Relaxed structures: amorphous Nb36Ge27Si21Ta16 oxide

A learned potential made each cell by melting and quenching, and DFT then relaxed it at 0 K.

A cell of the glass, with its volume free (Ge8Nb11O68Si6Ta5), relaxed in r2SCAN+rVV10:
98
Lattice="11.2344 0 0 0 11.2344 0 0 0 11.2344" pbc="T T T"
O 6.577 9.234 0.125
O 10.259 4.793 0.187
O 8.594 6.83 0.187
Nb 2.2 5.15 0.429
Nb 8.606 8.904 0.371
Si 7.478 3.035 0.488
O 10.535 8.083 0.668
O 6.059 6.544 0.85
Nb 5.278 8.162 0.821
O 3.489 10.836 0.769
O 9.616 10.31 0.997
O 6.92 1.688 1.188
O 11.104 2.544 1.557
O 7.649 4.191 1.633
O 3.596 5.197 1.823
Nb 7.88 6.055 1.883
O 1.014 5.29 2.014
Nb 11.193 9.51 2.058
O 7.919 8.252 2.219
O 2.462 2.019 2.372
O 1.034 11.165 2.424
Ta 3.314 0.418 2.464
O 1.454 8.323 2.476
O 9.583 5.977 2.646
O 5.234 8.827 2.597
Si 6.675 1.04 2.654
O 5.061 1.005 2.806
O 7.245 10.782 2.871
Nb 0.516 1.703 3.098
Ge 11.068 5.268 3.263
Ge 6.848 9.135 3.321
Si 3.527 5.246 3.443
O 6.853 6.357 3.424
O 10.327 9.268 3.502
O 10.027 1.169 3.705
O 7.403 1.991 3.758
O 10.706 3.639 3.874
O 3.226 6.769 3.976
Ge 1.643 7.535 4.037
O 3.166 10.597 4.003
O 2.365 4.307 4.105
O 4.923 4.761 4.096
Ta 9.044 2.649 4.465
O 8.32 4.437 4.517
O 0.382 6.395 4.504
O 1.335 1.881 4.773
Nb 6.609 5.116 4.91
O 6.83 8.816 5.011
O 1.643 8.679 5.377
O 3.806 2.18 5.473
Ge 2.306 3.233 5.48
Ge 2.9 9.868 5.553
O 6.29 3.559 6.002
O 4.362 9.114 6.079
O 9.095 2.226 6.248
O 6.664 6.401 6.241
O 0.88 3.716 6.476
O 8.635 10.853 6.516
Nb 5.89 8.203 6.608
O 2.575 11.067 6.736
O 6.1 1.018 6.768
O 3.411 4.125 6.827
Nb 4.907 2.611 6.891
O 9.751 5.293 6.993
Ta 7.83 1.215 7.395
O 8.962 7.924 7.36
O 4.569 6.978 7.746
Nb 0.177 4.781 7.781
O 6.746 9.163 7.824
Nb 8.922 9.756 8.013
O 1.761 5.816 8.051
Ge 8.918 6.363 8.13
Si 2.971 0.306 8.231
O 3.952 1.582 8.249
Ta 3.652 5.487 8.29
O 7.504 2.868 8.36
O 5.265 4.175 8.374
O 10.676 10.328 8.586
O 8.095 0.142 8.892
O 1.558 0.723 8.874
O 7.54 5.548 8.858
O 11.027 3.555 9.065
Si 6.768 4.12 9.066
O 3.568 10.307 9.136
O 10.324 6.416 9.224
Si 0.381 11.153 9.638
O 8.684 8.964 9.793
O 3.519 5.394 10.15
O 10.901 1.084 10.46
O 6.514 3.723 10.612
Ge 2.893 9.836 10.675
O 1.139 10.049 10.657
O 1.11 6.463 10.896
O 8.864 2.657 11.017
Ta 10.75 2.965 10.974
Ge 10.53 6.481 11.026
O 1.517 3.571 11.09
O 3.598 8.288 11.098

A cell of the glass, with its volume free (Ge8Nb11O70Si7Ta5), relaxed in r2SCAN+rVV10:
101
Lattice="11.7522 0 0 0 11.7522 0 0 0 11.7522" pbc="T T T"
O 6.094 2.72 0.083
Si 4.495 2.978 0.131
Ge 7.047 10.606 0.053
Nb 1.243 11.366 0.134
Nb 7.914 2.046 0.182
O 11.675 4.053 0.173
O 0.235 7.53 0.546
O 5.492 11.303 0.509
O 9.753 2.372 0.56
O 2.247 5.648 0.569
O 5.977 7.446 0.604
Si 11.337 2.514 0.776
O 8.532 6.846 0.963
O 7.854 9.461 1.063
O 0.198 10.359 1.251
O 2.354 0.104 1.632
O 3.845 3.141 1.606
Ta 0.79 6.033 1.738
O 7.612 1.779 2.078
O 10.662 5.878 2.237
O 11.715 2.313 2.318
O 5.927 5.195 2.341
Ge 5.956 6.954 2.272
O 10.237 8.716 2.363
Ta 9.362 7.146 2.656
Si 3.937 2.577 3.115
O 1.008 4.584 3.067
O 1.384 7.074 3.126
Si 2.219 0.273 3.235
O 5.209 1.564 3.188
Nb 11.111 10.286 3.162
O 7.416 7.305 3.283
O 4.644 7.562 3.269
O 9.642 11.388 3.281
Si 6.795 1.846 3.471
O 2.557 1.834 3.575
O 0.723 11.55 3.608
Ge 5.781 4.586 4.003
Nb 11.543 3.063 4.14
O 4.206 3.802 4.131
O 10.053 3.888 4.068
O 3.217 11.133 4.143
O 6.956 3.312 4.177
O 7.735 9.654 4.382
O 7.328 0.75 4.527
Ge 8.447 11.195 4.617
Ta 1.345 5.744 4.707
O 9.472 7.163 4.653
O 11.152 9.379 4.757
O 5.889 5.938 5.082
O 3.093 5.928 5.152
Nb 4.426 7.365 5.193
O 11.184 1.653 5.416
Nb 7.621 7.934 5.362
O 3.219 8.827 5.354
O 0.772 4.133 5.49
Si 3.097 10.421 5.584
O 0.354 6.946 5.726
O 5.854 8.473 5.761
O 9.397 11.304 6.069
Ta 10.641 8.1 6.271
O 1.651 10.641 6.31
O 8.865 8.806 6.476
O 4.287 11.012 6.562
Ge 10.358 0.849 6.711
O 7.542 6.753 6.946
O 4.158 6.923 7.218
O 9.156 1.698 7.635
O 10.124 6.75 7.582
O 11.365 9.177 7.629
O 11.52 0.207 7.875
O 8.405 4.313 7.921
Nb 0.951 10.511 8.081
O 2.033 8.697 8.334
Ge 4.224 10.926 8.308
Ta 8.547 6.121 8.387
Nb 3.564 7.798 8.674
O 2.552 11.355 8.676
Ge 9.219 3.007 8.752
O 4.677 9.295 8.808
O 10.967 3.356 9.047
O 5.135 0.126 9.451
O 0.16 6.814 9.73
O 7.472 6.85 9.808
O 1.696 4.717 9.905
O 9.776 5.47 9.976
Nb 11.501 4.813 10.118
O 8.276 2.741 10.168
O 3.447 6.697 10.214
O 0.481 10.11 10.262
O 6.937 9.478 10.457
Nb 11.448 8.31 10.695
O 9.65 8.385 10.744
Si 2.878 5.313 10.851
O 4.105 4.282 11.018
Ge 4.343 0.071 11.051
O 3.734 1.684 11.243
O 2.93 10.778 11.155
O 7.995 0.287 11.4
Nb 7.618 7.906 11.389
O 0.389 1.316 11.687

A cell of the glass, with its volume free (Ge9Nb11O70Si6Ta5), relaxed in r2SCAN+rVV10:
101
Lattice="11.6238 0 0 0 11.6238 0 0 0 11.6238" pbc="T T T"
O 6.123 5.429 0.078
O 0.803 6.682 0.267
O 9.929 5.277 0.413
O 4.96 0.572 0.534
Nb 6.468 11.157 0.518
Nb 0.8 8.678 0.568
O 7.643 1.022 0.724
O 5.228 3.249 1.499
O 7.86 4.67 1.626
Nb 10.991 5.548 1.929
Ta 6.007 4.88 1.975
O 1.57 9.712 1.962
O 11.062 7.539 2.282
O 0.733 4.21 2.42
O 4.909 6.411 2.36
O 6.718 10.595 2.351
O 9.41 9.715 2.732
O 4.102 10.19 2.998
Si 2.65 9.501 3.141
O 2.857 7.881 3.232
O 9.949 5.287 3.261
Ge 8.178 10.783 3.34
O 8.82 0.779 3.4
Ge 10.149 8.349 3.559
Si 4.236 7.116 3.656
O 6.503 4.751 3.84
Ge 0.74 3.328 3.929
O 1.852 1.965 4.108
O 11.408 11.489 4.119
O 10.759 2.695 4.257
O 5.236 8.24 4.292
Ge 10.209 1.065 4.437
O 4.244 3.248 4.423
O 8.793 7.631 4.388
O 2.067 10.169 4.497
Ta 5.384 10.191 4.503
O 4.85 0.433 4.675
O 3.83 5.935 4.693
O 11.306 8.739 4.792
O 7.281 10.364 4.792
Ta 3.41 1.603 5.16
O 1.214 4.483 5.168
Ge 0.464 10.249 5.166
Ge 7.209 4.391 5.364
O 7.818 2.793 5.596
Nb 4.098 4.453 5.877
O 8.364 5.522 5.944
Si 8.514 7.127 5.908
O 9.632 0.773 6.087
O 2.787 0.189 6.377
O 4.96 9.893 6.362
O 5.837 4.502 6.509
O 7.179 7.847 6.497
O 3.429 2.731 6.655
Si 1.107 5.127 6.656
O 1.024 6.757 6.741
O 9.83 7.391 6.815
O 2.294 9.009 6.801
O 11.618 10.721 6.781
O 4.478 6.979 7.014
Nb 8.47 1.8 7.102
O 2.701 5.127 7.166
O 6.7 1.015 7.317
O 0.005 4.42 7.564
Nb 2.693 7.348 7.631
Ta 5.694 8.376 7.6
Nb 3.163 10.566 7.73
O 9.379 3.262 7.814
Si 0.193 10.312 8.339
Ge 10.376 7.733 8.404
O 0.197 8.691 8.482
O 6.701 9.939 8.546
Ge 6.198 0.005 8.64
O 3.982 8.851 8.56
O 4.457 11.575 8.648
O 1.643 10.876 8.796
O 8.746 1.014 8.916
Ta 10.405 4.297 9.13
O 6.378 7.492 9.155
O 9.07 8.475 9.238
O 11.004 6.364 9.333
O 10.635 10.809 9.305
O 2.271 6.697 9.385
O 8.775 5.191 9.598
O 6.601 0.736 10.213
O 0.493 4.346 10.217
O 4.503 2.886 10.285
Ge 0.939 6.013 10.263
Nb 7.46 8.562 10.29
O 9.987 2.918 10.378
Nb 8.68 1.594 10.685
Si 10.011 10.639 10.805
O 7.416 3.19 10.923
O 1.867 9.028 10.912
O 8.395 10.319 10.939
O 6.067 9.519 11.263
O 10.079 0.506 11.441
Nb 5.622 2.349 11.442
Nb 8.003 5.249 11.397
O 7.989 7.235 11.462
O 10.819 9.504 11.621

A cell of the glass, with its volume free (Ge8Nb11O70Si7Ta5), relaxed in r2SCAN+rVV10:
101
Lattice="11.4116 0 0 0 11.4116 0 0 0 11.4116" pbc="T T T"
O 6.164 6.756 0.011
Ta 10.108 5.909 0.158
O 8.682 2.045 0.278
O 6.886 0.429 0.486
O 10.539 3.952 0.503
Nb 5.537 10.748 0.664
O 4.181 5.21 0.809
O 9.706 9.995 0.999
O 4.199 0.469 1.255
Si 5.313 6.242 1.324
Ge 4.1 2.274 1.503
O 5.87 2.752 1.483
O 8.719 6.087 1.575
O 11.366 6.161 1.593
Nb 7.557 1.96 1.87
O 2.353 2.658 2.02
O 6.167 9.617 2.079
O 6.291 5.54 2.446
O 4.679 7.309 2.37
Si 10.034 9.686 2.551
O 9.193 1.209 2.664
O 8.191 3.58 2.775
O 10.531 8.219 2.878
O 6.616 0.762 3.113
Si 11.124 6.727 3.076
O 11.107 10.761 3.129
Ta 8.207 5.385 3.202
O 4.204 2.233 3.407
O 8.709 10.019 3.414
Ge 7.112 9.367 3.557
O 7.29 7.617 3.734
Nb 2.013 2.446 3.832
O 1.159 6.838 3.81
O 0.068 2.338 3.855
O 9.99 5.833 3.878
O 1.979 0.557 4.121
Ta 10.373 0.825 4.063
Ta 5.493 6.717 4.098
Ge 5.257 1.056 4.198
O 4.407 10.932 4.385
O 4.229 5.361 4.479
O 1.898 4.22 4.591
O 6.954 5.282 4.77
O 4.782 8.392 4.772
O 2.111 9.22 5.079
Ge 2.809 10.803 5.114
O 8.773 0.858 5.21
O 6.758 9.978 5.216
Ge 1.536 7.606 5.321
O 6.056 1.434 5.686
O 3.189 2.458 5.662
O 11.3 0.289 5.781
Nb 3.183 4.673 5.911
O 11.349 7.786 6.041
O 5.889 6.939 6.21
O 2.47 6.44 6.295
Ta 7.463 0.272 6.396
O 8.697 6.26 6.479
Nb 5.575 8.855 6.527
O 3.001 0.015 6.755
O 5.027 4.441 6.759
Nb 6.729 5.223 6.804
O 10.244 2.345 7.02
O 7.986 3.813 7.103
O 8.65 10.304 7.102
Si 11.158 1.017 7.178
Nb 10.276 6.71 7.152
Ge 2.797 1.903 7.308
O 5.841 10.821 7.432
O 2.39 3.745 7.595
O 4.033 9.132 7.565
O 11.409 5.31 7.674
Si 8.858 2.679 7.815
O 1.181 1.363 7.926
O 7.893 1.379 7.868
O 6.878 8.489 7.929
O 10.647 0.064 8.416
O 9.73 7.976 8.419
Ge 8.412 9.167 8.374
O 4.012 1.377 8.5
O 6.782 5.957 8.538
Nb 4.229 10.875 8.536
Nb 1.23 4.715 9.152
O 9.355 3.043 9.302
O 2.399 10.744 9.433
Nb 0.645 11.258 9.687
O 0.601 3.202 9.794
O 2.991 4.982 9.893
O 8.582 9.794 10.018
O 5.651 4.292 10.242
Ge 6.839 5.59 10.244
O 0.172 5.823 10.25
O 5.029 10.399 10.219
O 11.287 9.705 10.347
O 8.528 5.314 10.523
Si 4.132 4.316 10.849
Nb 10.254 2.526 10.867
O 0.091 1.001 11.042
Si 9.815 9.296 10.966
O 9.813 7.723 11.154
O 3.735 2.804 11.252

A cell of the glass, with its volume free (Ge8Nb11O68Si6Ta5), relaxed in r2SCAN+rVV10:
98
Lattice="11.385 0 0 0 11.385 0 0 0 11.385" pbc="T T T"
O 8.759 8.087 0.045
O 6.516 9.5 0.118
O 1.686 1.447 0.454
Ge 0.169 2.313 0.725
O 4.098 8.188 0.656
Ge 0.885 5.23 1.072
O 10.803 6.179 1.09
O 8.831 10.478 1.129
O 3.448 10.787 1.126
Ge 9.432 0.716 1.23
Nb 8.979 6.595 1.274
Nb 5.129 9.901 1.355
Ge 6.459 1.812 1.474
O 8.194 1.895 1.533
Ge 2.703 0.846 1.736
O 5.979 0.176 1.813
O 0.595 3.645 1.825
O 6.981 6.964 1.808
O 1.827 6.141 2.22
O 10.798 1.182 2.303
O 3.964 1.929 2.259
O 6.095 3.091 2.683
O 8.662 5.092 2.653
O 9.491 7.852 2.696
O 3.664 4.411 2.804
O 5.497 9.143 2.945
O 1.828 0.499 3.19
Si 4.507 3.117 3.224
O 4.062 6.977 3.185
O 11.232 9.877 3.223
Si 2.975 5.787 3.281
Nb 5.917 7.172 3.274
Si 10.538 8.515 3.705
O 6.101 5.362 3.878
Nb 0.154 0.257 4.047
Ta 7.742 4.394 4.083
O 0.272 7.409 4.197
O 8.278 2.623 4.328
O 9.713 0.366 4.606
O 4.495 2.944 4.816
O 2.449 5.775 4.818
O 6.738 7.79 4.894
O 9.741 8.795 5.105
O 0.489 1.792 5.236
O 7.527 10.613 5.183
O 8.462 5.663 5.41
O 0.128 4.681 5.582
O 0.84 10.521 5.61
Nb 8.357 1.16 5.696
Nb 0.894 6.514 5.677
Ta 7.98 8.957 5.658
O 6.466 1.385 5.83
O 6.812 3.927 6.153
Ta 11.335 3.088 6.499
O 9.567 2.444 6.557
Ta 5.272 2.656 6.587
O 1.71 7.914 6.765
Ge 7.543 5.351 6.89
O 3.737 1.534 7.039
O 10.832 6.771 6.966
Nb 1.424 9.91 7.207
O 3.359 10.04 7.399
O 8.512 0.317 7.473
O 8.002 8.916 7.53
O 1.523 2.914 7.624
O 4.521 4.221 7.566
O 6.206 6.258 7.604
O 5.953 10.591 8.141
O 1.319 0.224 8.225
O 1.58 5.71 8.237
O 6.068 2.13 8.348
O 8.577 5.155 8.264
O 0.028 9.173 8.259
Ge 7.685 10.473 8.347
O 10.893 3.901 8.37
Si 5.222 5.308 8.537
Nb 2.692 1.454 8.551
Ta 0.339 7.253 8.58
Si 4.438 10.333 8.589
Nb 1.238 4.213 9.348
O 3.863 0.214 9.448
O 4.191 6.233 9.374
O 4.407 9 9.517
O 6.084 4.57 9.706
O 10.703 6.218 9.692
O 2.604 2.925 9.784
Ge 6.579 2.895 9.805
Nb 9.46 4.443 9.752
O 8.347 2.927 9.876
O 1.76 7.974 9.882
O 8.374 10.355 9.933
Nb 3.495 7.65 10.389
O 11.222 3.663 10.748
O 1.82 5.309 10.951
O 10.343 1.32 11.242
O 5.886 2.187 11.246
O 8.675 5.297 11.222
Si 8.133 9.571 11.336

A cell of the glass, with its volume free (Ge8Nb11O68Si6Ta5), relaxed in r2SCAN+rVV10:
98
Lattice="11.4043 0 0 0 11.4043 0 0 0 11.4043" pbc="T T T"
O 1.707 3.248 0.042
O 8.792 7.271 0.219
Ge 5.554 0.35 0.417
O 2.143 5.877 0.415
O 6.207 8.705 0.525
Nb 2.645 10.243 0.925
O 4.523 6.808 0.955
O 5.046 1.829 1.22
O 10.613 3.866 1.382
Nb 1.086 4.556 1.378
Ge 0.261 7.727 1.409
Nb 5.723 3.535 1.525
O 7.612 3.796 1.478
Si 5.212 8.106 1.637
O 2.469 0.256 1.832
O 6.48 11.161 1.797
O 10.386 8.815 1.932
O 1.734 8.596 2.009
O 0.18 6.176 2.11
O 4.067 9.126 2.182
Ge 9.162 4.164 2.262
O 2.015 4.246 2.852
O 4.804 4.348 2.854
O 6.088 7.678 2.931
O 8.909 5.776 2.964
O 8.892 11.102 2.962
O 0.407 10.683 3.27
Ta 7.137 0.032 3.538
Nb 10.231 9.867 3.459
O 6.685 1.888 3.733
O 9.16 3.079 3.653
O 2.951 6.558 3.678
Ta 2.808 8.446 3.811
O 9.474 8.265 4.349
O 2.972 10.407 4.272
Ta 3.543 4.865 4.406
Si 5.955 8.327 4.434
O 6.448 9.897 4.378
Nb 8.659 6.617 4.615
O 3.125 3.026 4.76
O 1.242 8.679 4.832
O 1.227 1.203 4.909
O 4.433 8.305 4.912
Nb 7.972 2.708 5.074
Ta 1.361 10.714 5.14
O 7.662 4.634 5.155
O 7.048 7.435 5.244
O 8.054 0.564 5.323
O 5.176 5.178 5.304
O 10.597 10.687 5.435
Si 1.974 2.398 5.671
O 9.818 6.064 5.963
O 2.684 5.199 6.1
O 9.461 2.361 6.239
O 0.732 3.356 6.252
Ge 6.321 4.722 6.592
Nb 9.427 0.163 6.705
O 6.693 2.926 6.685
O 1.993 10.853 6.916
O 2.687 1.888 7.026
O 8.968 9.826 7.316
O 7.437 5.787 7.519
Nb 10.915 2.939 7.581
Ge 9.173 5.887 7.611
O 10.824 0.965 7.685
O 3.403 7.371 7.793
O 5.009 0.924 7.923
O 5.061 4.883 7.914
Ta 2.834 5.489 7.992
Nb 3.175 0.432 8.148
O 8.118 0.919 8.096
O 9.798 4.36 8.173
O 9.609 7.37 8.414
O 1.166 5.738 8.463
Si 9.102 8.91 8.641
Nb 6.561 1.66 8.682
O 1.151 8.878 8.686
O 3.693 10.1 8.753
Ge 2.866 8.577 8.882
O 0.512 2.853 9.137
O 2.98 3.766 9.062
O 7.64 8.829 9.33
O 6.56 3.363 9.402
O 2.529 1.278 9.711
Ge 5.495 4.834 9.677
O 10.104 9.679 9.66
Si 1.967 2.842 9.904
O 3.986 5.933 9.871
O 6.694 6.024 10.166
Ge 0.274 9.153 10.162
O 6.444 0.755 10.377
O 3.038 8.168 10.649
Nb 7.34 7.652 10.791
O 0.181 7.675 11.081
Si 3.39 6.65 11.203
O 1.115 10.325 11.157
O 5.111 4.236 11.365
O 4.254 10.722 11.373
